Relaxed crystal structures

Ga2Al2C (R-3m), relaxed in r2SCAN:
{"group": "R-3m", "cell": {"a": 3.093, "c": 25.201}, "sites": [["C", "3a", 0, 0, 0], ["Al", "6c", 0, 0, 0.3743], ["Ga", "6c", 0, 0, 0.2065]]}

In2Al2C (R-3m), relaxed in r2SCAN:
{"group": "R-3m", "cell": {"a": 3.211, "c": 27.776}, "sites": [["C", "3a", 0, 0, 0], ["Al", "6c", 0, 0, 0.37], ["In", "6c", 0, 0, 0.2119]]}

In2Al2C (P-3m1), relaxed in r2SCAN:
{"group": "P-3m1", "cell": {"a": 3.185, "c": 10.086}, "sites": [["C", "1a", 0, 0, 0], ["Al", "2d", "1/3", "2/3", 0.1006], ["In", "2d", "1/3", "2/3", 0.3708]]}

Cd2Al2C (R-3m), relaxed in r2SCAN:
{"group": "R-3m", "cell": {"a": 3.099, "c": 28.248}, "sites": [["C", "3a", 0, 0, 0], ["Al", "6c", 0, 0, 0.3698], ["Cd", "6c", 0, 0, 0.2114]]}

Hg2Al2C (R-3m), relaxed in r2SCAN:
{"group": "R-3m", "cell": {"a": 3.151, "c": 27.383}, "sites": [["C", "3a", 0, 0, 0], ["Al", "6c", 0, 0, 0.3709], ["Hg", "6c", 0, 0, 0.2134]]}

Hg3Al2C (P63/mmc), relaxed in r2SCAN:
{"group": "P6_3/mmc", "cell": {"a": 3.181, "c": 23.076}, "sites": [["C", "2a", 0, 0, 0], ["Al", "4f", "1/3", "2/3", 0.0444], ["Hg", "4f", "1/3", "2/3", 0.8597], ["Hg", "2b", 0, 0, 0.25]]}

Ag3Al2C (P63/mmc), relaxed in r2SCAN:
{"group": "P6_3/mmc", "cell": {"a": 3.026, "c": 22.298}, "sites": [["C", "2a", 0, 0, 0], ["Al", "4f", "1/3", "2/3", 0.0468], ["Ag", "4f", "1/3", "2/3", 0.8548], ["Ag", "2b", 0, 0, 0.25]]}

AgGaAl2C (R-3m), relaxed in r2SCAN:
{"group": "R-3m", "cell": {"a": 3.071, "c": 51.573}, "sites": [["Ag", "6c", 0, 0, 0.3559], ["Al", "6c", 0, 0, 0.7309], ["C", "6c", 0, 0, 0.0849], ["Al", "6c", 0, 0, 0.4378], ["Ga", "6c", 0, 0, 0.8136]]}

Ag2GaAl2C (P-3m1), relaxed in r2SCAN:
{"group": "P-3m1", "cell": {"a": 3.051, "c": 21.81}, "sites": [["Ag", "2d", "1/3", "2/3", 0.0515], ["Ag", "2c", 0, 0, 0.1575], ["Al", "2d", "1/3", "2/3", 0.2566], ["C", "2d", "1/3", "2/3", 0.694], ["Al", "2c", 0, 0, 0.3519], ["Ga", "2d", "1/3", "2/3", 0.4531]]}

Ag2Al3C (P-3m1), relaxed in r2SCAN:
{"group": "P-3m1", "cell": {"a": 3.028, "c": 22.156}, "sites": [["Ag", "2d", "1/3", "2/3", 0.0513], ["Ag", "2c", 0, 0, 0.1564], ["Al", "2d", "1/3", "2/3", 0.2548], ["C", "2d", "1/3", "2/3", 0.6972], ["Al", "2c", 0, 0, 0.3489], ["Al", "2d", "1/3", "2/3", 0.4517]]}

Ag2GaAl2C (P-3), relaxed in r2SCAN:
{"group": "P-3", "cell": {"a": 5.692, "c": 30.221}, "sites": [["C", "1a", 0, 0, 0], ["C", "2d", "1/3", "2/3", -0.0002], ["Al", "6g", 0.3311, -0.0027, 0.0331], ["C", "6g", 0.3333, 0.0001, 0.0971], ["Al", "2c", 0, 0, 0.1076], ["Al", "2d", "1/3", "2/3", 0.1084], ["Al", "2d", "1/3", "2/3", 0.8946], ["Ga", "6g", 0.6607, -0.1862, 0.1947], ["Al", "2c", 0, 0, 0.2745], ["Ag", "6g", 0.4979, 0.0022, 0.2694], ["Al", "2d", "1/3", "2/3", 0.3454], ["Ag", "6g", 0.8293, 0.164, 0.3493], ["Al", "2d", "1/3", "2/3", 0.5742], ["Ag", "6g", 0.1684, 0.8354, 0.4271], ["Ga", "3f", 0.5, 0, 0.5]]}
